Relaxed structures from a DFT study of interstitial F at the 1/2⟨110⟩ edge dislocation in Pd (Fm-3m)

They can include metastable forms and reference structures, such as a clean host or a free molecule. Learned potentials proposed many of the starting structures, and made any amorphous part.

The defect in the dipole's cell (FPd744), relaxed in PBEsol with the first 504 atoms held:
745
Lattice="42.7653 0 0 0.0709 26.8455 2.3746 0 0 9.4982" pbc="T T T"
Pd 19.952 1.072 0.744
Pd 17.099 1.223 0.717
Pd 2.759 1.301 0.702
Pd 5.615 1.403 0.681
Pd 8.49 1.445 0.675
Pd 11.375 1.429 0.677
Pd 14.242 1.353 0.69
Pd 28.56 7.422 0.691
Pd 31.296 7.415 0.692
Pd 34.032 7.45 0.688
Pd 25.825 7.469 0.686
Pd 36.768 7.527 0.678
Pd 23.094 7.56 0.677
Pd 17.703 7.836 0.699
Pd 2.09 7.926 0.721
Pd 25.638 0.809 0.789
Pd 22.799 0.926 0.769
Pd 15.075 7.994 0.783
Pd 4.701 8.055 0.832
Pd 12.482 8.064 0.921
Pd 9.889 8.043 1.013
Pd 7.291 8.064 0.969
Pd 1.243 3.424 1.444
Pd 15.761 3.484 1.424
Pd 4.111 3.552 1.403
Pd 7.01 3.616 1.367
Pd 9.948 3.619 1.358
Pd 12.875 3.589 1.381
Pd 27.099 2.981 1.532
Pd 24.288 3.066 1.517
Pd 21.464 3.19 1.493
Pd 18.623 3.336 1.463
Pd 41.16 3.28 1.475
Pd 27.237 9.691 1.487
Pd 29.941 9.666 1.484
Pd 32.646 9.678 1.485
Pd 35.349 9.732 1.488
Pd 24.538 9.759 1.493
Pd 38.043 9.832 1.492
Pd 21.853 9.876 1.502
Pd 19.187 10.027 1.525
Pd 40.721 9.968 1.505
Pd 0.616 10.122 1.538
Pd 16.535 10.191 1.566
Pd 3.267 10.27 1.586
Pd 5.924 10.349 1.65
Pd 13.882 10.313 1.624
Pd 22.004 16.691 1.582
Pd 19.348 16.853 1.617
Pd 16.674 16.993 1.633
Pd 3.171 17.056 1.639
Pd 5.872 17.128 1.643
Pd 11.281 17.143 1.644
Pd 13.982 17.092 1.639
Pd 8.577 17.154 1.645
Pd 11.226 10.348 1.686
Pd 8.577 10.352 1.699
Pd 8.475 5.786 1.98
Pd 11.438 5.781 2
Pd 14.426 5.729 2.107
Pd 5.493 5.775 2.059
Pd 39.642 5.413 2.242
Pd 20.17 5.457 2.229
Pd 42.453 5.544 2.21
Pd 17.334 5.599 2.187
Pd 2.546 5.68 2.16
Pd 25.754 5.236 2.28
Pd 28.529 5.183 2.29
Pd 31.3 5.176 2.292
Pd 34.073 5.216 2.284
Pd 22.97 5.331 2.259
Pd 36.852 5.298 2.267
Pd 25.925 11.978 2.299
Pd 23.247 12.076 2.317
Pd 20.579 12.222 2.337
Pd 41.996 12.32 2.348
Pd 4.317 26.004 2.342
Pd 12.827 26.043 2.337
Pd 7.152 26.075 2.332
Pd 9.99 26.089 2.332
Pd 17.918 12.384 2.362
Pd 1.894 12.47 2.375
Pd 15.253 12.525 2.39
Pd 4.564 12.58 2.404
Pd 7.238 12.622 2.434
Pd 9.909 12.623 2.443
Pd 12.581 12.602 2.422
Pd 23.479 18.884 2.389
Pd 20.831 19.043 2.447
Pd 4.473 19.346 2.444
Pd 15.414 19.299 2.449
Pd 7.209 19.397 2.438
Pd 9.945 19.406 2.438
Pd 12.681 19.374 2.441
Pd 24.215 25.512 2.43
Pd 21.361 25.654 2.402
Pd 18.509 25.806 2.376
Pd 15.665 25.943 2.352
Pd 18.136 19.185 2.457
Pd 9.933 1.444 3.05
Pd 21.734 7.62 3.048
Pd 38.132 7.58 3.047
Pd 40.849 7.706 3.042
Pd 21.376 0.997 3.132
Pd 18.526 1.148 3.105
Pd 1.333 1.235 3.09
Pd 15.671 1.293 3.078
Pd 4.186 1.359 3.065
Pd 7.05 1.432 3.051
Pd 12.811 1.399 3.056
Pd 27.192 7.44 3.064
Pd 29.928 7.414 3.066
Pd 32.664 7.428 3.065
Pd 24.458 7.51 3.056
Pd 35.4 7.484 3.058
Pd 0.767 7.849 3.065
Pd 19.036 7.759 3.056
Pd 16.382 7.917 3.107
Pd 3.401 8 3.143
Pd 24.613 14.282 3.111
Pd 21.947 14.417 3.14
Pd 24.219 0.863 3.154
Pd 13.777 8.047 3.224
Pd 19.286 14.579 3.166
Pd 16.62 14.729 3.186
Pd 3.207 14.797 3.197
Pd 13.942 14.833 3.203
Pd 5.89 14.87 3.212
Pd 8.575 14.893 3.223
Pd 11.259 14.882 3.219
Pd 3.027 21.535 3.233
Pd 16.91 21.475 3.249
Pd 5.805 21.612 3.218
Pd 8.577 21.646 3.212
Pd 11.348 21.633 3.215
Pd 14.124 21.575 3.226
Pd 5.997 8.076 3.279
Pd 22.554 21.204 3.323
Pd 19.713 21.346 3.279
Pd 8.589 8.047 3.383
Pd 11.187 8.053 3.356
Pd 8.476 3.621 3.733
Pd 11.417 3.611 3.74
Pd 17.194 3.412 3.819
Pd 42.581 3.352 3.835
Pd 2.674 3.493 3.799
Pd 14.322 3.546 3.776
Pd 5.555 3.595 3.758
Pd 25.695 3.018 3.901
Pd 22.878 3.124 3.88
Pd 20.046 3.261 3.853
Pd 25.887 9.719 3.865
Pd 28.589 9.673 3.86
Pd 31.293 9.667 3.858
Pd 33.998 9.699 3.861
Pd 23.193 9.812 3.871
Pd 36.698 9.776 3.864
Pd 20.518 9.949 3.886
Pd 39.384 9.897 3.871
Pd 42.053 10.044 3.894
Pd 17.86 10.109 3.918
Pd 1.941 10.2 3.935
Pd 23.329 16.611 3.933
Pd 4.595 10.321 3.991
Pd 12.553 10.34 4.032
Pd 15.209 10.262 3.968
Pd 20.678 16.774 3.976
Pd 18.014 16.927 4.001
Pd 15.33 17.049 4.011
Pd 4.52 17.098 4.015
Pd 7.224 17.146 4.019
Pd 12.632 17.124 4.016
Pd 9.929 17.153 4.02
Pd 21.264 23.466 4.046
Pd 18.42 23.614 4.015
Pd 15.594 23.741 3.99
Pd 4.367 23.796 3.978
Pd 12.782 23.831 3.973
Pd 7.174 23.86 3.968
Pd 9.977 23.872 3.967
Pd 9.901 10.349 4.076
Pd 7.252 10.355 4.055
Pd 6.989 5.788 4.382
Pd 9.954 5.783 4.352
Pd 12.933 5.767 4.423
Pd 4.006 5.738 4.491
Pd 15.892 5.67 4.529
Pd 24.363 5.279 4.645
Pd 21.572 5.391 4.62
Pd 38.245 5.352 4.63
Pd 18.758 5.527 4.585
Pd 41.043 5.477 4.601
Pd 1.108 5.613 4.563
Pd 27.142 5.204 4.661
Pd 29.914 5.174 4.666
Pd 32.686 5.19 4.664
Pd 35.461 5.252 4.652
Pd 24.585 12.019 4.683
Pd 27.267 11.95 4.665
Pd 21.912 12.145 4.7
Pd 19.249 12.303 4.723
Pd 0.562 12.397 4.736
Pd 17.086 25.878 4.738
Pd 2.899 25.951 4.726
Pd 5.735 26.046 4.71
Pd 14.246 25.999 4.718
Pd 8.571 26.089 4.706
Pd 11.409 26.073 4.708
Pd 3.228 12.533 4.763
Pd 16.587 12.46 4.75
Pd 5.901 12.609 4.794
Pd 8.574 12.625 4.817
Pd 11.244 12.617 4.81
Pd 13.917 12.572 4.78
Pd 22.162 18.965 4.8
Pd 19.489 19.117 4.83
Pd 16.778 19.246 4.829
Pd 3.105 19.305 4.824
Pd 14.048 19.342 4.819
Pd 5.841 19.377 4.815
Pd 8.577 19.406 4.812
Pd 11.313 19.395 4.813
Pd 22.787 25.58 4.791
Pd 19.934 25.73 4.764
Pd 5.615 1.403 5.43
Pd 8.49 1.445 5.424
Pd 11.375 1.429 5.426
Pd 14.242 1.353 5.44
Pd 28.56 7.422 5.44
Pd 31.296 7.415 5.441
Pd 34.032 7.45 5.437
Pd 25.825 7.469 5.435
Pd 36.768 7.527 5.427
Pd 23.094 7.56 5.426
Pd 39.493 7.641 5.417
Pd 20.381 7.686 5.423
Pd 17.703 7.836 5.448
Pd 42.196 7.776 5.423
Pd 25.638 0.809 5.538
Pd 22.799 0.926 5.518
Pd 19.952 1.072 5.493
Pd 17.099 1.223 5.466
Pd 2.759 1.301 5.452
Pd 2.09 7.926 5.47
Pd 15.075 7.994 5.532
Pd 25.949 14.239 5.47
Pd 23.279 14.343 5.501
Pd 20.617 14.498 5.528
Pd 4.701 8.055 5.581
Pd 1.869 14.739 5.564
Pd 17.954 14.658 5.551
Pd 4.548 14.841 5.579
Pd 15.282 14.788 5.569
Pd 7.233 14.886 5.593
Pd 9.917 14.891 5.597
Pd 12.601 14.864 5.586
Pd 18.308 21.413 5.638
Pd 15.515 21.529 5.611
Pd 4.417 21.579 5.599
Pd 7.191 21.635 5.588
Pd 9.963 21.645 5.587
Pd 12.735 21.609 5.594
Pd 7.291 8.064 5.718
Pd 12.482 8.064 5.67
Pd 21.126 21.276 5.673
Pd 9.889 8.043 5.763
Pd 7.01 3.616 6.116
Pd 9.948 3.619 6.107
Pd 12.875 3.589 6.13
Pd 21.464 3.19 6.242
Pd 18.623 3.336 6.212
Pd 41.16 3.28 6.225
Pd 1.243 3.424 6.193
Pd 15.761 3.484 6.173
Pd 4.111 3.552 6.153
Pd 27.237 9.691 6.236
Pd 29.941 9.666 6.233
Pd 32.646 9.678 6.234
Pd 35.349 9.732 6.237
Pd 24.538 9.759 6.242
Pd 38.043 9.832 6.241
Pd 27.099 2.981 6.281
Pd 24.288 3.066 6.266
Pd 21.853 9.876 6.251
Pd 19.187 10.027 6.274
Pd 40.721 9.968 6.254
Pd 0.616 10.122 6.287
Pd 16.535 10.191 6.316
Pd 3.267 10.27 6.336
Pd 22.004 16.691 6.331
Pd 5.771 23.834 6.346
Pd 8.575 23.873 6.341
Pd 11.379 23.858 6.343
Pd 5.924 10.349 6.399
Pd 11.226 10.348 6.435
Pd 13.882 10.313 6.373
Pd 8.577 10.352 6.448
Pd 19.348 16.853 6.366
Pd 16.674 16.993 6.382
Pd 3.171 17.056 6.388
Pd 5.872 17.128 6.392
Pd 11.281 17.143 6.393
Pd 13.982 17.092 6.388
Pd 8.577 17.154 6.395
Pd 22.693 23.391 6.439
Pd 19.839 23.541 6.404
Pd 2.961 23.748 6.362
Pd 17.005 23.681 6.376
Pd 14.187 23.792 6.355
Pd 8.475 5.786 6.729
Pd 11.438 5.781 6.749
Pd 5.493 5.775 6.808
Pd 17.334 5.599 6.937
Pd 2.546 5.68 6.909
Pd 14.426 5.729 6.856
Pd 25.754 5.236 7.029
Pd 28.529 5.183 7.039
Pd 31.3 5.176 7.041
Pd 34.073 5.216 7.034
Pd 22.97 5.331 7.008
Pd 36.852 5.298 7.016
Pd 39.642 5.413 6.991
Pd 20.17 5.457 6.978
Pd 42.453 5.544 6.959
Pd 25.925 11.978 7.048
Pd 23.247 12.076 7.066
Pd 20.579 12.222 7.086
Pd 41.996 12.32 7.097
Pd 17.918 12.384 7.111
Pd 1.894 12.47 7.124
Pd 15.253 12.525 7.139
Pd 23.479 18.884 7.138
Pd 18.509 25.806 7.125
Pd 15.665 25.943 7.102
Pd 4.317 26.004 7.091
Pd 12.827 26.043 7.086
Pd 7.152 26.075 7.082
Pd 9.99 26.089 7.081
Pd 4.564 12.58 7.153
Pd 7.238 12.622 7.183
Pd 9.909 12.623 7.192
Pd 12.581 12.602 7.171
Pd 20.831 19.043 7.196
Pd 18.136 19.185 7.206
Pd 4.473 19.346 7.193
Pd 15.414 19.299 7.198
Pd 7.209 19.397 7.187
Pd 9.945 19.406 7.187
Pd 12.681 19.374 7.19
Pd 24.215 25.512 7.179
Pd 21.361 25.654 7.152
Pd 1.333 1.235 7.839
Pd 15.671 1.293 7.827
Pd 4.186 1.359 7.814
Pd 7.05 1.432 7.799
Pd 9.933 1.444 7.799
Pd 12.811 1.399 7.805
Pd 27.192 7.44 7.813
Pd 29.928 7.414 7.815
Pd 32.664 7.428 7.814
Pd 24.458 7.51 7.805
Pd 35.4 7.484 7.807
Pd 21.734 7.62 7.797
Pd 38.132 7.58 7.796
Pd 40.849 7.706 7.791
Pd 0.767 7.849 7.814
Pd 19.036 7.759 7.804
Pd 24.219 0.863 7.903
Pd 21.376 0.997 7.88
Pd 18.526 1.148 7.854
Pd 16.382 7.917 7.856
Pd 3.401 8 7.892
Pd 24.613 14.282 7.861
Pd 21.947 14.417 7.889
Pd 19.286 14.579 7.915
Pd 16.62 14.729 7.935
Pd 3.207 14.797 7.946
Pd 13.777 8.047 7.973
Pd 5.997 8.076 8.028
Pd 13.942 14.833 7.953
Pd 5.89 14.87 7.961
Pd 8.575 14.893 7.972
Pd 11.259 14.883 7.968
Pd 19.713 21.346 8.029
Pd 3.027 21.535 7.982
Pd 16.91 21.475 7.998
Pd 5.805 21.612 7.967
Pd 8.577 21.646 7.961
Pd 11.348 21.633 7.964
Pd 14.124 21.575 7.975
Pd 8.589 8.047 8.132
Pd 11.187 8.053 8.105
Pd 22.554 21.204 8.073
Pd 2.674 3.493 8.548
Pd 14.322 3.546 8.525
Pd 5.555 3.595 8.507
Pd 8.476 3.621 8.482
Pd 11.417 3.611 8.489
Pd 22.878 3.124 8.629
Pd 20.046 3.261 8.602
Pd 17.194 3.412 8.568
Pd 42.581 3.352 8.584
Pd 25.887 9.719 8.614
Pd 28.589 9.673 8.609
Pd 31.293 9.667 8.607
Pd 33.998 9.699 8.61
Pd 23.193 9.812 8.62
Pd 36.698 9.776 8.613
Pd 20.518 9.949 8.635
Pd 39.384 9.897 8.62
Pd 42.053 10.044 8.642
Pd 25.695 3.018 8.65
Pd 17.86 10.109 8.667
Pd 1.941 10.2 8.684
Pd 4.595 10.321 8.74
Pd 15.209 10.262 8.717
Pd 23.329 16.611 8.682
Pd 20.678 16.774 8.725
Pd 18.014 16.927 8.75
Pd 15.594 23.741 8.739
Pd 4.367 23.796 8.727
Pd 12.782 23.831 8.722
Pd 7.174 23.86 8.717
Pd 9.977 23.872 8.716
Pd 9.901 10.349 8.825
Pd 12.553 10.34 8.781
Pd 7.252 10.355 8.804
Pd 15.33 17.049 8.76
Pd 4.52 17.098 8.764
Pd 7.224 17.146 8.768
Pd 12.632 17.124 8.765
Pd 9.929 17.153 8.769
Pd 21.264 23.466 8.795
Pd 18.42 23.614 8.764
Pd 6.989 5.788 9.131
Pd 9.954 5.783 9.101
Pd 4.006 5.738 9.24
Pd 12.933 5.767 9.172
Pd 18.758 5.527 9.334
Pd 1.108 5.613 9.312
Pd 15.892 5.67 9.278
Pd 27.142 5.204 9.41
Pd 29.914 5.174 9.415
Pd 32.686 5.19 9.413
Pd 24.363 5.279 9.394
Pd 35.461 5.252 9.401
Pd 21.572 5.391 9.368
Pd 38.245 5.352 9.379
Pd 41.043 5.477 9.35
Pd 24.585 12.02 9.431
Pd 27.267 11.95 9.414
Pd 21.912 12.145 9.449
Pd 19.249 12.303 9.472
Pd 0.562 12.397 9.485
Pd 3.228 12.533 9.512
Pd 16.587 12.46 9.499
Pd 5.901 12.609 9.543
Pd 13.917 12.572 9.529
Pd 22.162 18.965 9.549
Pd 22.787 25.58 9.54
Pd 19.934 25.73 9.513
Pd 17.086 25.878 9.487
Pd 2.899 25.951 9.474
Pd 5.735 26.046 9.459
Pd 14.246 25.999 9.467
Pd 8.571 26.089 9.455
Pd 11.409 26.073 9.457
Pd 8.574 12.625 9.566
Pd 11.244 12.617 9.559
Pd 19.489 19.117 9.579
Pd 16.778 19.246 9.578
Pd 3.105 19.305 9.573
Pd 14.048 19.342 9.568
Pd 5.841 19.377 9.564
Pd 8.577 19.406 9.561
Pd 11.313 19.395 9.562
Pd 39.493 7.641 10.166
Pd 20.381 7.686 10.172
Pd 42.196 7.776 10.172
Pd 25.949 14.239 10.219
Pd 23.279 14.343 10.25
Pd 20.617 14.498 10.277
Pd 1.869 14.739 10.313
Pd 17.954 14.658 10.3
Pd 4.548 14.841 10.328
Pd 15.282 14.788 10.318
Pd 7.233 14.886 10.342
Pd 9.917 14.891 10.346
Pd 12.601 14.864 10.335
Pd 4.417 21.579 10.348
Pd 7.191 21.635 10.337
Pd 9.963 21.645 10.336
Pd 12.735 21.609 10.343
Pd 21.126 21.276 10.422
Pd 18.308 21.413 10.386
Pd 15.515 21.529 10.36
Pd 2.961 23.748 11.111
Pd 17.005 23.681 11.125
Pd 5.771 23.834 11.095
Pd 14.187 23.792 11.104
Pd 8.575 23.873 11.09
Pd 11.379 23.858 11.092
Pd 22.693 23.391 11.188
Pd 19.839 23.541 11.153
Pd 39.817 1.019 0.739
Pd 42.67 1.167 0.724
Pd 28.467 0.761 0.795
Pd 31.302 0.75 0.789
Pd 34.143 0.778 0.775
Pd 36.973 0.874 0.754
Pd 29.904 2.956 1.535
Pd 32.71 2.966 1.531
Pd 35.513 3.03 1.517
Pd 38.325 3.142 1.494
Pd 29.968 16.449 1.455
Pd 24.656 16.543 1.537
Pd 27.313 16.459 1.488
Pd 32.618 16.452 1.465
Pd 35.281 16.48 1.523
Pd 37.94 16.613 1.561
Pd 40.59 16.79 1.597
Pd 0.49 16.937 1.623
F 34.535 21.073 1.882
Pd 28.685 18.728 2.205
Pd 31.289 18.755 2.172
Pd 28.609 11.928 2.286
Pd 31.294 11.923 2.284
Pd 33.979 11.951 2.295
Pd 36.662 12.029 2.308
Pd 39.334 12.162 2.323
Pd 33.886 18.703 2.259
Pd 26.093 18.755 2.305
Pd 36.505 18.798 2.349
Pd 39.133 18.987 2.413
Pd 41.812 19.129 2.437
Pd 1.752 19.252 2.447
Pd 32.787 25.425 2.43
Pd 35.679 25.461 2.399
Pd 38.543 25.602 2.379
Pd 41.402 25.758 2.373
Pd 1.482 25.893 2.359
Pd 27.05 25.432 2.458
Pd 29.909 25.407 2.453
Pd 35.557 0.809 3.138
Pd 38.39 0.941 3.119
Pd 41.241 1.092 3.106
Pd 27.286 14.204 3.084
Pd 29.959 14.182 3.07
Pd 32.631 14.191 3.079
Pd 35.306 14.236 3.106
Pd 37.976 14.356 3.129
Pd 32.728 0.739 3.155
Pd 27.046 0.783 3.173
Pd 29.878 0.751 3.172
Pd 40.636 14.517 3.152
Pd 0.535 14.668 3.177
Pd 0.262 21.428 3.243
Pd 37.429 21.143 3.264
Pd 40.255 21.299 3.253
Pd 25.419 21.076 3.394
Pd 28.347 21.024 3.507
Pd 31.264 21.037 3.577
Pd 28.642 16.447 3.84
Pd 31.294 16.453 3.828
Pd 31.31 2.949 3.907
Pd 28.501 2.967 3.91
Pd 34.111 2.986 3.897
Pd 36.915 3.081 3.88
Pd 39.737 3.209 3.858
Pd 25.984 16.49 3.887
Pd 33.947 16.459 3.873
Pd 36.61 16.549 3.918
Pd 39.259 16.715 3.955
Pd 41.92 16.865 3.985
Pd 1.83 16.999 4.005
Pd 34.014 21.021 3.985
Pd 35.736 23.222 4.023
Pd 38.651 23.414 4.012
Pd 41.504 23.57 4.011
Pd 1.558 23.697 3.996
Pd 26.965 23.235 4.136
Pd 24.112 23.326 4.089
Pd 32.73 23.262 4.131
Pd 29.838 23.221 4.156
Pd 29.979 18.745 4.544
Pd 27.389 18.729 4.626
Pd 32.575 18.752 4.577
Pd 29.951 11.92 4.658
Pd 32.637 11.932 4.663
Pd 35.321 11.984 4.677
Pd 38 12.093 4.689
Pd 40.666 12.24 4.708
Pd 35.196 18.742 4.672
Pd 24.793 18.808 4.728
Pd 39.968 25.676 4.749
Pd 42.824 25.827 4.741
Pd 37.801 18.912 4.767
Pd 40.469 19.057 4.799
Pd 0.397 19.191 4.815
Pd 28.47 25.411 4.837
Pd 31.333 25.409 4.824
Pd 34.25 25.397 4.78
Pd 25.627 25.466 4.823
Pd 37.105 25.514 4.752
Pd 28.623 14.186 5.45
Pd 31.295 14.181 5.445
Pd 31.317 0.722 5.53
Pd 28.468 0.758 5.548
Pd 34.141 0.76 5.518
Pd 36.969 0.873 5.503
Pd 39.814 1.018 5.487
Pd 42.669 1.166 5.472
Pd 33.969 14.208 5.466
Pd 36.642 14.293 5.492
Pd 39.307 14.438 5.513
Pd 41.969 14.592 5.538
Pd 38.861 21.226 5.611
Pd 41.644 21.362 5.617
Pd 1.647 21.485 5.611
Pd 23.97 21.132 5.723
Pd 36.04 21.069 5.69
Pd 26.867 21.039 5.814
Pd 29.787 21.023 5.897
Pd 32.669 21.009 6.136
Pd 38.324 3.143 6.243
Pd 29.967 16.442 6.2
Pd 32.62 16.447 6.216
Pd 27.314 16.46 6.237
Pd 29.911 2.947 6.28
Pd 32.711 2.96 6.275
Pd 35.509 3.029 6.263
Pd 24.657 16.543 6.287
Pd 35.282 16.494 6.275
Pd 37.935 16.633 6.311
Pd 40.591 16.787 6.344
Pd 0.492 16.934 6.37
Pd 34.316 23.156 6.41
Pd 37.226 23.346 6.389
Pd 40.083 23.495 6.387
Pd 0.148 23.634 6.377
Pd 28.401 23.217 6.525
Pd 31.289 23.222 6.518
Pd 25.539 23.269 6.488
Pd 31.277 18.727 6.921
Pd 28.609 11.928 7.035
Pd 31.294 11.922 7.033
Pd 33.978 11.952 7.044
Pd 28.686 18.728 6.954
Pd 33.883 18.726 6.979
Pd 36.662 12.031 7.056
Pd 39.335 12.163 7.071
Pd 26.094 18.756 7.056
Pd 36.486 18.829 7.115
Pd 35.675 25.441 7.14
Pd 38.539 25.6 7.129
Pd 41.397 25.754 7.12
Pd 1.48 25.892 7.108
Pd 39.143 18.977 7.152
Pd 41.821 19.122 7.181
Pd 1.754 19.25 7.194
Pd 27.053 25.428 7.209
Pd 29.91 25.396 7.208
Pd 32.823 25.35 7.159
Pd 27.286 14.204 7.833
Pd 29.96 14.181 7.82
Pd 32.631 14.191 7.828
Pd 29.899 0.734 7.908
Pd 32.726 0.749 7.9
Pd 27.053 0.781 7.92
Pd 35.553 0.818 7.887
Pd 38.391 0.946 7.869
Pd 41.242 1.094 7.855
Pd 35.305 14.238 7.854
Pd 37.977 14.354 7.875
Pd 40.639 14.512 7.899
Pd 0.537 14.666 7.926
Pd 37.52 21.146 7.953
Pd 40.274 21.292 7.986
Pd 0.266 21.426 7.989
Pd 34.526 21.016 8.118
Pd 25.414 21.078 8.143
Pd 28.303 21.024 8.228
Pd 31.13 21.019 8.271
Pd 34.11 2.993 8.647
Pd 36.915 3.083 8.629
Pd 39.738 3.21 8.607
Pd 28.643 16.447 8.59
Pd 31.296 16.449 8.577
Pd 25.985 16.492 8.636
Pd 33.95 16.464 8.618
Pd 28.506 2.962 8.655
Pd 31.309 2.952 8.654
Pd 36.614 16.539 8.666
Pd 39.268 16.701 8.7
Pd 41.925 16.861 8.734
Pd 1.557 23.696 8.744
Pd 1.832 16.998 8.755
Pd 32.844 23.12 8.809
Pd 24.112 23.328 8.84
Pd 35.779 23.265 8.793
Pd 38.662 23.42 8.773
Pd 41.504 23.568 8.758
Pd 26.964 23.239 8.887
Pd 29.844 23.218 8.91
Pd 29.992 18.736 9.304
Pd 32.607 18.755 9.302
Pd 29.951 11.922 9.408
Pd 32.635 11.932 9.412
Pd 35.321 11.982 9.424
Pd 38 12.09 9.437
Pd 27.395 18.729 9.377
Pd 35.195 18.727 9.432
Pd 40.667 12.238 9.457
Pd 24.794 18.809 9.477
Pd 37.84 18.872 9.5
Pd 40.487 19.051 9.546
Pd 31.39 25.357 9.546
Pd 34.239 25.408 9.521
Pd 37.107 25.525 9.512
Pd 39.972 25.68 9.5
Pd 42.823 25.827 9.489
Pd 0.402 19.191 9.565
Pd 28.485 25.407 9.585
Pd 25.629 25.468 9.573
Pd 28.624 14.188 10.2
Pd 31.296 14.186 10.196
Pd 33.968 14.204 10.215
Pd 36.642 14.284 10.241
Pd 36.289 21.015 10.233
Pd 39.308 14.43 10.262
Pd 41.968 14.593 10.288
Pd 38.926 21.22 10.37
Pd 41.655 21.365 10.369
Pd 1.649 21.486 10.361
Pd 23.974 21.132 10.474
Pd 26.881 21.039 10.573
Pd 32.443 21.028 10.556
Pd 29.741 21.025 10.654
Pd 40.094 23.504 11.143
Pd 0.152 23.637 11.128
Pd 25.539 23.269 11.238
Pd 34.21 23.304 11.198
Pd 37.22 23.338 11.158
Pd 28.395 23.228 11.28
Pd 31.285 23.241 11.279
